Relaxed structures from a DFT study of an O vacancy holding one H in amorphous In-Ga-Zn oxide (In:Ga:Zn = 3:2:1)

They can include metastable forms and reference structures, such as a clean host or a free molecule. Learned potentials proposed many of the starting structures, and made any amorphous part.

A periodic cell (Ga24HIn36O101Zn12, charge +1), relaxed in HSE06:
174
Lattice="12.9878 0 0 0 12.9878 0 0 0 12.9878" pbc="T T T"
O 10.189 11.505 0.113
In 0.349 4.49 0.217
O 0.615 12.143 0.357
Ga 10.246 0.356 0.537
O 9.024 9.197 0.476
O 0.779 2.508 0.829
O 12.342 9.583 0.766
O 2.811 5.825 0.883
In 2.635 11.999 0.906
Ga 0.404 8.106 0.972
Ga 4.171 4.564 1.059
O 5.462 0.738 1.192
In 7.401 1.537 1.269
O 5.572 5.674 1.381
O 10.521 6.73 1.362
O 6.568 8.148 1.391
O 7.499 3.66 1.508
O 11.642 4.012 1.54
O 0.093 6.286 1.475
In 5.957 10.165 1.634
Ga 12.46 11.288 1.639
In 8.611 7.512 1.658
O 9.479 1.502 1.84
Zn 9.339 10.521 1.846
O 11.6 0.026 2.02
O 3.992 10.876 2.012
O 7.615 11.298 2.205
In 11.88 2.133 2.298
In 2.079 2.507 2.423
O 3.991 3.332 2.444
Ga 11.53 5.62 2.403
O 1.546 8.33 2.384
O 2.787 0.477 2.571
In 1.933 6.333 2.804
O 10.938 10.638 2.869
O 0.864 10.987 2.881
In 5.583 7.132 3.01
O 1.411 4.36 3.135
Ga 7.361 4.461 3.132
In 4.838 0.599 3.15
O 7.619 6.276 3.196
O 8.918 8.436 3.529
O 6.944 1.2 3.617
O 0.537 1.7 3.619
O 5.353 9.238 3.638
Zn 9.099 1.682 3.728
Ga 3.872 10.459 3.821
Zn 10.856 12.328 3.828
O 3.836 6.347 3.86
Ga 0.859 9.314 3.856
O 12.327 8.145 4.022
In 1.323 12.716 4.037
Zn 4.099 4.346 4.146
O 8.557 3.517 4.185
O 11.092 5.457 4.187
In 7.435 11.976 4.151
O 10.986 2.432 4.266
O 5.367 11.847 4.257
O 6.017 4.3 4.441
In 10.623 9.16 4.387
O 2.684 9.103 4.596
O 9.202 12.924 4.613
Ga 8.227 7.248 4.844
Ga 10.162 4.01 4.931
O 2.937 11.697 4.929
Zn 1.168 4.386 5.043
O 1.232 6.358 5.039
O 12.403 12.615 4.967
O 4.621 1.407 5.083
O 6.387 7.529 5.332
In 6.574 2.43 5.422
Zn 12.297 6.733 5.359
Ga 6.034 9.353 5.453
O 7.543 10.379 5.514
In 12.448 1.694 5.64
O 2.949 3.648 5.611
O 0.374 10.087 5.576
In 2.98 7.26 5.726
O 10.551 10.689 5.77
O 8.216 5.697 5.943
O 1.538 0.889 5.977
Ga 3.102 1.842 5.956
O 9.415 8.067 6.12
Zn 4.653 12.11 6.242
O 0.033 3.606 6.342
Ga 12.17 11.318 6.306
In 2.226 10.313 6.416
In 6.178 5.583 6.473
O 4.756 10.071 6.535
Zn 9.22 0.291 6.553
O 8.202 1.943 6.658
O 10.294 3.755 6.773
O 4.131 5.94 6.808
O 11.081 0.692 6.947
O 5.694 3.472 7.048
In 9.012 9.932 7.027
O 11.458 6.279 7.052
O 2.456 8.468 7.35
Ga 11.86 4.536 7.417
O 5.825 0.01 7.537
In 9.374 6.306 7.558
In 3.654 4.104 7.653
O 3.323 1.783 7.809
O 0.146 11.637 7.847
O 3.051 11.669 7.809
O 8.766 11.925 7.869
In 1.685 0.235 8.033
Ga 8.929 2.963 8.035
O 0.127 1.606 8.501
H 4.798 8.305 8.542
O 7.434 9.674 8.494
Zn 4.01 9.9 8.486
O 10.642 10.059 8.536
In 5.346 1.743 8.646
O 6.322 6.13 8.562
Ga 11.361 0.994 8.694
O 8.655 4.654 8.692
In 6.733 11.659 8.793
O 2.075 4.125 9.043
Zn 1.734 8.04 9.055
O 12.175 4.323 9.211
O 9.357 7.56 9.216
O 7.307 2.379 9.288
O 10.111 2.144 9.396
Ga 0.605 3.134 9.379
O 0.051 7.312 9.367
O 4.755 3.711 9.497
Ga 5.191 7.172 9.539
Ga 9.657 11.427 9.475
In 11.325 8.396 9.553
In 6.8 4.44 9.679
Ga 12.764 11.502 9.669
O 11.185 12.504 9.819
Ga 8.045 8.66 9.896
O 4.99 10.976 9.875
O 2.828 9.244 10.053
O 1.284 12.587 10.153
O 8.07 12.388 10.328
O 4.763 0.821 10.462
Zn 12.892 5.795 10.484
O 3.797 6.428 10.579
O 12.583 10.03 10.721
In 3.352 12.316 10.656
In 3.25 4.411 10.777
O 6.471 8.052 10.766
O 9.131 10.022 10.794
In 8.087 1.491 11.001
O 0.224 2.706 11.123
In 11.01 3.07 11.232
Zn 1.47 9.743 11.442
In 4.686 9.633 11.487
O 6.429 5.074 11.618
O 1.481 5.357 11.633
O 10.979 7.706 11.561
O 9.018 3.311 11.721
O 11.576 5.033 11.894
O 3.036 10.846 12.142
In 0.593 0.986 12.302
O 6.674 2.388 12.322
Ga 2.815 6.924 12.298
In 8.103 11.29 12.25
O 2.816 0.607 12.438
In 4.707 1.65 12.414
O 1.382 8.065 12.412
In 10.799 9.602 12.365
O 11.389 1.36 12.473
Ga 10.321 6.278 12.531
O 3.818 3.529 12.556
O 6.198 10.619 12.61
Ga 7.684 4.195 12.707
In 6.182 6.889 12.656
O 4.352 7.971 12.657
O 8.422 0.342 12.772
O 8.478 6.059 12.883

A periodic cell (Ga24HIn36O101Zn12, charge +1), relaxed in r2SCAN:
174
Lattice="12.9878 0 0 0 12.9878 0 0 0 12.9878" pbc="T T T"
In 0.297 4.404 0.145
O 10.22 11.479 0.107
O 0.746 11.765 0.164
O 8.995 9.219 0.444
Ga 10.343 0.322 0.49
O 0.659 2.409 0.809
O 2.9 5.848 0.841
O 12.319 9.486 0.831
In 2.806 12.005 0.799
Ga 4.207 4.506 0.992
Ga 0.451 8.075 1.012
O 5.473 0.637 1.129
In 7.426 1.46 1.21
O 10.519 6.737 1.339
O 5.621 5.602 1.365
O 6.557 8.149 1.369
O 7.51 3.574 1.471
O 11.608 4.007 1.518
O 0.114 6.255 1.456
In 8.601 7.514 1.622
Ga 12.554 11.196 1.636
In 6.011 10.189 1.666
O 9.61 1.468 1.819
Zn 9.371 10.532 1.828
O 11.758 12.939 1.931
O 3.988 10.793 1.984
O 7.671 11.343 2.194
In 11.894 2.107 2.271
In 2.096 2.394 2.28
O 4.037 3.227 2.369
Ga 11.521 5.612 2.374
O 1.586 8.303 2.448
O 2.816 0.398 2.611
In 1.948 6.268 2.735
O 10.961 10.617 2.853
In 5.586 7.1 2.962
O 0.882 10.932 2.969
In 4.87 0.662 3.104
O 1.495 4.276 3.059
Ga 7.344 4.426 3.071
O 7.632 6.244 3.159
O 8.875 8.451 3.494
O 6.971 1.206 3.582
O 0.554 1.682 3.601
O 5.352 9.231 3.606
Zn 9.139 1.689 3.685
O 3.852 6.292 3.812
Ga 3.874 10.47 3.81
Zn 10.929 12.294 3.809
Zn 4.091 4.281 4.044
Ga 0.922 9.291 3.969
O 12.369 8.175 4.085
In 7.473 12.03 4.132
In 1.357 12.698 4.069
O 10.997 2.458 4.25
O 8.546 3.501 4.155
O 11.064 5.487 4.163
O 5.391 11.845 4.201
In 10.609 9.134 4.348
O 5.998 4.28 4.381
O 9.274 12.936 4.576
O 2.758 9.088 4.705
Ga 8.231 7.206 4.795
Ga 10.145 4.024 4.914
Zn 1.147 4.317 4.942
O 1.212 6.305 4.975
O 3 11.683 5.001
O 12.437 12.57 4.995
O 4.644 1.367 5.11
Zn 12.292 6.715 5.348
O 6.389 7.526 5.301
In 6.596 2.466 5.428
Ga 6.072 9.363 5.353
O 7.562 10.403 5.477
In 12.442 1.691 5.618
O 2.969 3.695 5.56
In 2.966 7.186 5.617
O 10.614 10.673 5.737
O 0.561 10.032 5.767
O 1.547 0.932 5.949
Ga 3.105 1.892 5.921
O 8.2 5.662 5.902
O 9.413 8.036 6.065
Zn 4.701 12.271 6.137
O 0.037 3.627 6.3
Ga 12.248 11.242 6.334
Zn 9.249 0.281 6.515
In 6.161 5.611 6.474
O 4.811 10.048 6.535
O 8.218 1.926 6.632
In 2.45 10.364 6.622
O 10.269 3.795 6.765
O 11.057 0.764 6.937
O 4.104 6.035 6.855
O 5.688 3.544 7.037
O 11.467 6.283 7.029
In 9.025 9.913 6.969
Ga 11.868 4.536 7.397
O 5.854 0.078 7.476
In 9.379 6.261 7.515
O 2.444 8.356 7.523
In 3.616 4.15 7.644
O 3.284 1.905 7.778
O 8.785 11.905 7.833
O 0.132 11.757 7.869
O 3.091 11.926 7.894
In 1.597 0.395 8.035
Ga 8.908 2.949 8.023
H 3.317 8.206 7.964
Zn 5.216 9.357 8.313
O 7.294 9.641 8.398
O 10.616 10.024 8.422
O 0.056 1.743 8.474
O 6.247 6.184 8.575
Ga 11.361 0.947 8.7
In 5.256 1.734 8.687
O 8.604 4.643 8.673
In 6.812 11.793 8.767
O 2.02 4.243 9.022
O 9.267 7.557 9.14
O 12.099 4.37 9.217
Zn 1.317 8.531 9.207
O 7.25 2.366 9.253
O 12.926 7.339 9.327
O 10.06 2.096 9.395
Ga 0.575 3.23 9.4
Ga 5.029 7.273 9.443
Ga 9.753 11.407 9.436
O 4.691 3.709 9.505
In 6.732 4.452 9.64
In 11.187 8.405 9.576
O 5.124 10.78 9.719
Ga 12.947 11.393 9.722
O 1.659 10.243 9.838
O 11.255 12.455 9.792
Ga 7.995 8.664 9.854
In 3.276 11.913 10.107
O 1.198 12.819 10.24
O 8.134 12.415 10.301
O 4.588 0.625 10.368
Zn 12.838 5.86 10.495
O 3.742 6.484 10.603
O 9.095 10.009 10.692
In 3.182 4.46 10.788
O 6.504 8.096 10.819
O 12.222 10.044 10.818
In 8.142 1.503 10.945
O 0.267 2.817 11.16
In 11.01 3.055 11.183
O 10.881 7.634 11.545
In 4.956 9.684 11.539
O 6.378 5.026 11.608
O 9.018 3.316 11.718
O 1.423 5.446 11.654
O 11.54 5.012 11.876
Zn 1.254 10.105 11.86
O 3.241 10.873 11.982
In 0.647 0.903 12.157
In 8.201 11.301 12.222
O 11.446 1.278 12.337
In 4.66 1.535 12.299
O 6.637 2.312 12.251
Ga 2.825 7.001 12.299
O 1.431 8.216 12.427
In 10.81 9.552 12.369
O 3.803 3.485 12.504
Ga 10.268 6.215 12.525
In 6.184 6.858 12.622
O 4.384 8.028 12.646
O 8.512 0.366 12.737
O 2.735 0.768 12.69
Ga 7.64 4.148 12.679
O 6.29 10.755 12.67
O 8.428 6.019 12.895

A periodic cell (Ga24HIn36O101Zn12, charge +1), relaxed in HSE06:
174
Lattice="12.9878 0 0 0 12.9878 0 0 0 12.9878" pbc="T T T"
In 0.28 4.386 0.111
O 10.171 11.477 0.108
O 0.762 11.766 0.191
Ga 10.322 0.316 0.492
O 9.029 9.175 0.474
O 0.688 2.412 0.799
O 2.9 5.871 0.828
O 12.328 9.489 0.832
In 2.816 12.009 0.798
Ga 4.2 4.524 0.972
Ga 0.45 8.066 1.018
O 5.485 0.679 1.147
In 7.427 1.485 1.185
O 5.607 5.627 1.323
O 10.505 6.677 1.346
O 0.112 6.241 1.44
O 6.573 8.143 1.372
O 7.506 3.589 1.466
O 11.627 3.965 1.498
In 8.611 7.49 1.639
In 6.024 10.171 1.665
Ga 12.563 11.191 1.653
O 9.559 1.432 1.815
Zn 9.365 10.522 1.822
O 11.741 12.931 1.931
O 4.009 10.808 1.976
O 7.664 11.314 2.215
In 11.928 2.079 2.256
In 2.105 2.396 2.28
O 4.015 3.261 2.348
Ga 11.539 5.569 2.353
O 1.561 8.277 2.47
O 2.839 0.406 2.619
In 1.946 6.249 2.723
In 5.586 7.091 2.937
O 10.954 10.612 2.859
O 0.881 10.93 2.989
In 4.889 0.646 3.115
O 1.489 4.27 3.056
Ga 7.369 4.416 3.085
O 7.605 6.241 3.168
O 8.898 8.41 3.508
O 6.97 1.202 3.623
O 0.573 1.657 3.583
O 5.353 9.226 3.596
Zn 9.129 1.682 3.682
O 3.859 6.292 3.788
Ga 3.887 10.469 3.797
Zn 10.936 12.283 3.825
Zn 4.109 4.28 4.041
Ga 0.927 9.291 3.987
O 8.597 3.518 4.139
O 11.125 5.444 4.144
O 12.369 8.206 4.138
In 7.485 12.03 4.128
In 1.376 12.694 4.071
O 11.02 2.419 4.219
O 5.407 11.839 4.2
O 6.016 4.236 4.367
In 10.602 9.138 4.354
O 9.275 12.928 4.582
O 2.772 9.082 4.699
Ga 8.207 7.214 4.815
Ga 10.203 3.991 4.889
Zn 1.169 4.318 4.948
O 1.229 6.303 4.971
O 3.017 11.678 4.989
O 12.456 12.564 4.999
O 4.643 1.349 5.118
Zn 12.303 6.702 5.339
O 6.375 7.54 5.313
Ga 6.073 9.373 5.343
In 6.58 2.461 5.447
O 7.564 10.407 5.472
In 12.454 1.676 5.603
O 2.981 3.68 5.559
In 2.977 7.181 5.593
O 0.605 10.05 5.787
O 10.641 10.656 5.752
O 1.555 0.927 5.948
Ga 3.111 1.885 5.931
O 8.167 5.689 5.93
O 9.392 8.05 6.08
Zn 4.733 12.281 6.119
O 0.015 3.615 6.267
Ga 12.274 11.236 6.334
Zn 9.255 0.3 6.517
In 6.151 5.628 6.5
O 4.818 10.058 6.531
O 8.201 1.935 6.642
In 2.499 10.36 6.604
O 10.27 3.789 6.742
O 4.091 6.021 6.827
O 11.059 0.802 6.93
O 5.677 3.565 7.027
O 11.449 6.266 7.009
In 9.027 9.926 6.965
Ga 11.864 4.527 7.379
O 5.831 0.079 7.511
In 9.378 6.276 7.515
O 2.456 8.361 7.513
In 3.624 4.143 7.643
O 3.286 1.894 7.78
O 8.783 11.909 7.827
O 0.093 11.782 7.889
O 3.054 11.908 7.918
In 1.584 0.381 8.029
Ga 8.921 2.966 8.007
H 3.312 8.189 7.963
Zn 5.22 9.376 8.321
O 7.297 9.659 8.4
O 10.585 10.018 8.439
O 0.07 1.735 8.481
O 6.211 6.177 8.59
Ga 11.366 0.959 8.691
In 5.232 1.728 8.72
O 8.589 4.65 8.652
In 6.817 11.795 8.759
O 2.033 4.213 9.023
O 9.262 7.559 9.146
O 12.128 4.381 9.185
Zn 1.301 8.546 9.165
O 7.224 2.374 9.258
O 12.896 7.371 9.34
O 10.074 2.122 9.384
Ga 0.572 3.226 9.404
Ga 9.746 11.414 9.432
O 4.683 3.714 9.502
Ga 5.027 7.282 9.475
In 6.723 4.449 9.63
In 11.166 8.422 9.603
O 5.125 10.803 9.728
Ga 12.928 11.406 9.739
Ga 7.995 8.677 9.849
O 11.233 12.474 9.786
O 1.62 10.246 9.858
In 3.262 11.917 10.112
O 8.115 12.436 10.284
O 1.187 12.818 10.261
O 4.55 0.638 10.39
Zn 12.833 5.854 10.471
O 3.738 6.487 10.637
O 9.071 10.03 10.698
In 3.175 4.475 10.781
O 6.509 8.106 10.814
O 12.181 10.066 10.83
In 8.107 1.519 10.938
O 0.225 2.796 11.151
In 10.991 3.028 11.208
In 4.971 9.712 11.537
O 6.404 5.045 11.587
O 1.398 5.412 11.639
O 10.866 7.645 11.559
O 9.005 3.302 11.723
O 11.512 4.997 11.86
Zn 1.258 10.105 11.867
O 3.252 10.886 11.978
In 0.654 0.903 12.163
O 6.618 2.319 12.249
In 8.19 11.337 12.193
In 4.647 1.552 12.312
Ga 2.858 7.035 12.316
O 11.45 1.272 12.371
In 10.803 9.555 12.389
O 3.807 3.501 12.484
Ga 10.262 6.215 12.52
O 1.449 8.22 12.451
In 6.205 6.872 12.611
O 4.417 8.058 12.632
O 8.501 0.384 12.708
O 2.737 0.769 12.708
Ga 7.64 4.164 12.676
O 6.315 10.743 12.679
O 8.425 6.025 12.895

A periodic cell (Ga24HIn36O101Zn12, charge +1), relaxed in r2SCAN:
174
Lattice="12.9878 0 0 0 12.9878 0 0 0 12.9878" pbc="T T T"
O 10.197 11.501 0.121
O 0.749 11.782 0.148
In 0.302 4.417 0.197
O 8.978 9.237 0.438
Ga 10.332 0.345 0.478
In 2.811 11.985 0.803
O 0.684 2.439 0.851
O 12.244 9.519 0.891
Ga 4.185 4.523 1.005
O 2.851 5.846 1.041
O 5.435 0.671 1.114
Ga 0.322 8.085 1.134
In 7.399 1.458 1.216
O 6.48 8.154 1.348
O 7.505 3.576 1.444
O 5.613 5.605 1.375
O 10.519 6.759 1.355
O 11.595 4.021 1.548
O 0.099 6.245 1.553
In 8.579 7.537 1.599
Ga 12.554 11.245 1.621
In 5.966 10.21 1.675
O 9.596 1.474 1.821
Zn 9.362 10.548 1.825
O 11.759 12.985 1.908
O 3.969 10.818 2.066
O 7.645 11.336 2.201
In 11.873 2.134 2.315
In 2.08 2.447 2.365
O 4.028 3.257 2.375
Ga 11.477 5.619 2.425
O 1.56 8.331 2.472
O 2.786 0.427 2.602
In 1.912 6.331 2.919
O 10.944 10.676 2.857
O 0.885 10.982 2.933
Ga 7.312 4.439 3.028
In 5.569 7.101 2.988
In 4.844 0.627 3.099
O 7.643 6.251 3.128
O 1.554 4.316 3.224
O 6.953 1.185 3.55
O 8.957 8.426 3.484
O 0.535 1.729 3.637
O 5.357 9.218 3.642
Zn 9.136 1.698 3.69
Zn 10.888 12.364 3.763
Ga 3.869 10.478 3.918
O 3.854 6.367 3.959
O 12.366 8.134 4.048
Ga 0.895 9.349 3.956
Zn 4.041 4.331 4.052
In 7.452 12.02 4.149
In 1.352 12.727 4.074
O 8.464 3.473 4.153
O 11.007 5.503 4.209
O 5.366 11.855 4.239
O 10.949 2.513 4.285
In 10.667 9.193 4.335
O 5.978 4.339 4.377
O 9.244 12.957 4.596
O 2.689 9.156 4.711
Ga 8.341 7.178 4.759
O 12.406 12.662 4.928
O 4.633 1.447 5.047
Ga 10.012 4.085 4.986
Zn 1.168 4.375 5.096
O 1.23 6.364 5.131
O 2.943 11.709 5.088
O 6.508 7.486 5.309
Ga 6.154 9.33 5.35
In 6.599 2.426 5.388
Zn 12.265 6.731 5.389
O 7.652 10.361 5.449
In 12.405 1.732 5.634
O 3 3.73 5.633
O 0.347 10.127 5.638
O 10.563 10.745 5.709
O 8.405 5.584 5.818
In 2.951 7.352 5.794
Ga 3.117 1.896 5.923
O 1.537 0.967 5.989
O 9.453 8.018 6.094
In 6.269 5.523 6.326
Ga 12.136 11.434 6.336
Zn 4.644 12.162 6.252
O 0.063 3.605 6.4
O 4.972 10.133 6.49
Zn 9.239 0.233 6.552
O 8.227 1.886 6.633
In 2.083 10.486 6.709
O 10.322 3.647 6.792
O 11.133 0.498 6.969
O 5.737 3.534 7.003
O 4.181 6.111 6.983
In 9.105 9.895 6.957
O 11.469 6.248 7.082
O 5.872 0.063 7.487
Ga 11.845 4.5 7.455
O 2.603 8.623 7.504
In 9.381 6.309 7.556
In 3.638 4.145 7.654
O 3.345 1.897 7.781
O 0.289 11.657 7.811
O 8.748 11.824 7.877
O 3.128 11.916 7.928
Ga 8.916 2.914 8.03
In 1.667 0.435 8.083
Zn 4.478 9.392 8.194
H 6.71 8.93 8.269
O 6.43 6.233 8.383
O 10.675 9.989 8.422
O 0.052 1.71 8.516
O 7.468 9.5 8.518
Ga 11.377 0.895 8.73
In 5.302 1.732 8.693
O 8.679 4.633 8.663
Ga 4.786 7.104 8.66
In 6.745 11.725 8.79
O 2.042 4.158 9.045
O 7.276 2.398 9.247
O 9.439 7.524 9.233
O 12.095 4.336 9.28
Zn 1.888 8.153 9.302
O 10.069 2.039 9.383
Ga 0.586 3.199 9.441
O 0.158 7.34 9.411
Ga 9.799 11.369 9.444
O 4.748 3.791 9.474
In 6.781 4.522 9.57
In 11.414 8.402 9.565
O 5.064 10.657 9.65
Ga 0.084 11.296 9.692
O 3.394 6.63 9.826
O 11.329 12.377 9.769
O 1.744 10.117 9.854
Ga 8.214 8.564 10.085
In 3.292 11.876 10.183
O 1.243 12.778 10.227
O 8.069 12.381 10.311
O 4.635 0.606 10.37
Zn 12.857 5.865 10.526
In 3.256 4.678 10.708
O 9.193 10.055 10.741
O 12.287 10.035 10.842
In 8.121 1.48 10.938
O 6.738 8.218 11.061
O 0.291 2.835 11.212
In 11.029 3.068 11.169
O 6.412 5.027 11.548
In 5.002 9.533 11.473
O 10.918 7.661 11.561
O 9.036 3.291 11.695
O 1.506 5.523 11.735
Zn 1.291 10.038 11.833
O 11.59 5.029 11.906
O 3.298 10.771 12.035
In 0.65 0.9 12.185
O 6.632 2.327 12.238
In 8.152 11.294 12.246
O 11.446 1.278 12.312
In 4.635 1.597 12.28
O 4.294 7.713 12.304
O 3.818 3.609 12.433
In 10.816 9.594 12.356
Ga 10.303 6.241 12.54
Ga 2.624 6.959 12.545
O 2.75 0.729 12.632
Ga 7.65 4.122 12.639
In 6.229 6.822 12.6
O 1.333 8.229 12.571
O 8.488 0.369 12.739
O 6.22 10.74 12.658
O 8.458 6 12.886

A periodic cell (Ga24HIn36O101Zn12, charge +1), relaxed in HSE06:
174
Lattice="12.9878 0 0 0 12.9878 0 0 0 12.9878" pbc="T T T"
O 10.152 11.501 0.112
In 0.297 4.412 0.181
O 0.767 11.794 0.177
Ga 10.312 0.341 0.482
O 9.007 9.2 0.457
O 0.714 2.449 0.842
In 2.826 11.996 0.799
O 12.252 9.525 0.886
Ga 4.173 4.543 0.99
O 2.844 5.865 1.022
O 5.448 0.718 1.139
Ga 0.325 8.083 1.132
In 7.402 1.489 1.199
O 5.589 5.639 1.33
O 6.483 8.155 1.34
O 10.501 6.71 1.368
O 7.496 3.598 1.453
O 11.615 3.985 1.539
O 0.093 6.239 1.531
In 8.576 7.518 1.607
Ga 12.559 11.242 1.636
In 5.978 10.2 1.67
O 9.554 1.449 1.817
Zn 9.35 10.543 1.812
O 11.739 12.975 1.914
O 3.987 10.834 2.054
O 7.636 11.315 2.221
In 11.904 2.106 2.3
In 2.087 2.45 2.368
O 4.004 3.294 2.365
Ga 11.495 5.584 2.407
O 1.539 8.304 2.487
O 2.81 0.437 2.614
In 1.917 6.311 2.904
O 10.928 10.67 2.86
In 5.562 7.102 2.959
O 0.875 10.975 2.956
In 4.863 0.621 3.114
Ga 7.351 4.435 3.061
O 7.606 6.257 3.135
O 1.522 4.312 3.21
O 8.95 8.397 3.491
O 6.96 1.193 3.593
O 0.552 1.696 3.619
O 5.36 9.223 3.627
Zn 9.119 1.682 3.687
Zn 10.9 12.342 3.798
O 3.862 6.36 3.936
Ga 3.878 10.476 3.902
Ga 0.902 9.336 3.966
O 8.534 3.496 4.147
Zn 4.075 4.331 4.057
O 12.357 8.157 4.08
In 7.46 12.017 4.146
In 1.372 12.719 4.071
O 11.074 5.454 4.196
O 5.379 11.857 4.238
O 10.982 2.45 4.261
In 10.645 9.182 4.322
O 6.008 4.303 4.386
O 9.242 12.942 4.604
O 2.711 9.145 4.693
Ga 8.295 7.196 4.784
Ga 10.111 4.024 4.947
O 12.434 12.635 4.951
O 4.637 1.43 5.06
Zn 1.187 4.377 5.094
O 1.247 6.364 5.121
O 2.955 11.701 5.075
O 6.47 7.508 5.319
Ga 6.14 9.345 5.343
In 6.588 2.423 5.415
Zn 12.28 6.729 5.385
O 7.642 10.37 5.456
In 12.431 1.705 5.628
O 3.01 3.72 5.631
O 0.402 10.102 5.662
O 10.596 10.717 5.715
In 2.956 7.348 5.784
Ga 3.127 1.893 5.933
O 8.334 5.635 5.856
O 1.551 0.963 5.986
O 9.439 8.032 6.093
Zn 4.672 12.169 6.241
Ga 12.181 11.377 6.327
O 0.039 3.596 6.363
In 6.251 5.537 6.351
O 4.958 10.144 6.485
Zn 9.244 0.25 6.555
O 8.215 1.898 6.646
In 2.138 10.48 6.693
O 10.313 3.675 6.774
In 9.11 9.903 6.948
O 11.122 0.575 6.959
O 5.717 3.546 6.998
O 4.158 6.103 6.979
O 11.46 6.24 7.066
Ga 11.849 4.499 7.439
O 5.859 0.064 7.524
In 9.384 6.309 7.547
O 2.595 8.616 7.486
In 3.647 4.137 7.656
O 3.347 1.885 7.783
O 0.273 11.663 7.82
O 8.753 11.819 7.879
O 3.108 11.912 7.94
Ga 8.923 2.932 8.025
In 1.66 0.423 8.075
Zn 4.496 9.399 8.203
H 6.717 8.931 8.267
O 6.383 6.211 8.404
O 10.659 9.975 8.426
O 0.069 1.698 8.523
O 7.465 9.506 8.513
Ga 11.378 0.915 8.72
In 5.284 1.727 8.723
O 8.662 4.641 8.652
Ga 4.758 7.1 8.679
In 6.755 11.726 8.791
O 2.054 4.12 9.047
O 9.43 7.526 9.227
O 7.259 2.404 9.254
O 12.125 4.346 9.253
Zn 1.848 8.173 9.269
O 10.086 2.073 9.383
Ga 0.582 3.189 9.443
O 0.126 7.358 9.419
Ga 9.81 11.363 9.432
O 4.743 3.78 9.474
In 6.77 4.518 9.569
In 11.392 8.41 9.585
O 5.072 10.683 9.66
Ga 0.079 11.304 9.697
O 11.317 12.392 9.748
O 3.379 6.606 9.844
O 1.724 10.124 9.869
Ga 8.212 8.573 10.079
In 3.289 11.884 10.184
O 1.244 12.776 10.239
O 8.042 12.408 10.303
O 4.603 0.624 10.393
Zn 12.86 5.852 10.507
In 3.247 4.665 10.697
O 9.176 10.075 10.736
O 12.255 10.054 10.841
In 8.09 1.5 10.941
O 6.744 8.235 11.064
O 0.261 2.82 11.207
In 11.016 3.047 11.202
O 6.438 5.042 11.538
In 5.013 9.551 11.468
O 10.899 7.672 11.569
O 9.03 3.28 11.713
O 1.499 5.514 11.732
Zn 1.299 10.045 11.84
O 11.575 5.019 11.9
O 3.312 10.793 12.028
In 0.661 0.905 12.194
O 6.618 2.339 12.244
In 8.14 11.329 12.214
O 11.453 1.274 12.346
In 4.628 1.614 12.295
O 4.293 7.734 12.278
O 3.822 3.622 12.419
In 10.807 9.599 12.368
Ga 10.301 6.243 12.541
Ga 2.627 6.968 12.522
Ga 7.657 4.147 12.648
In 6.22 6.836 12.58
O 1.342 8.237 12.579
O 8.476 0.386 12.721
O 2.754 0.74 12.655
O 6.242 10.732 12.662
O 8.459 6.006 12.887
